Relaxed structures from a DFT study of Ruddlesden-Popper Ca2HfO4; (001) film at -2% biaxial strain

They can include metastable forms, forms that only their symmetry keeps from distorting, and reference structures, such as a clean host or a free molecule. Many lattices were held, and may come from another functional. Learned potentials proposed many of the starting structures, and made any amorphous part.

A crystal, started in the Ruddlesden–Popper n = 1 structure (Ca2HfO4), relaxed in PBEsol while clamped as a (001) film:
{"group": "Pbca", "cell": {"a": 5.569, "b": 5.569, "c": 12.024}, "sites": [["Ca", "8c", 0.0143, 0.548, 0.1558], ["Hf", "4a", 0, 0, 0], ["O", "8c", 0.0872, 0.538, 0.6678], ["O", "8c", 0.1885, 0.6888, 0.9693]]}

A crystal, started in the Ruddlesden–Popper n = 1 structure (Ca2HfO4), relaxed in r2SCAN+rVV10 while clamped as a (001) film:
{"group": "Pbca", "cell": {"a": 5.569, "b": 5.569, "c": 12.068}, "sites": [["Ca", "8c", 0.0129, 0.5473, 0.1557], ["Hf", "4a", 0, 0, 0], ["O", "8c", 0.0853, 0.5359, 0.6675], ["O", "8c", 0.1894, 0.6898, 0.9699]]}

A crystal, started in the Ruddlesden–Popper n = 1 structure (Ca2HfO4), relaxed in LDA while clamped as a (001) film:
{"group": "Pbca", "cell": {"a": 5.519, "b": 5.519, "c": 11.891}, "sites": [["Ca", "8c", 0.0134, 0.5498, 0.156], ["Hf", "4a", 0, 0, 0], ["O", "8c", 0.0896, 0.5389, 0.6682], ["O", "8c", 0.1875, 0.6878, 0.9684]]}
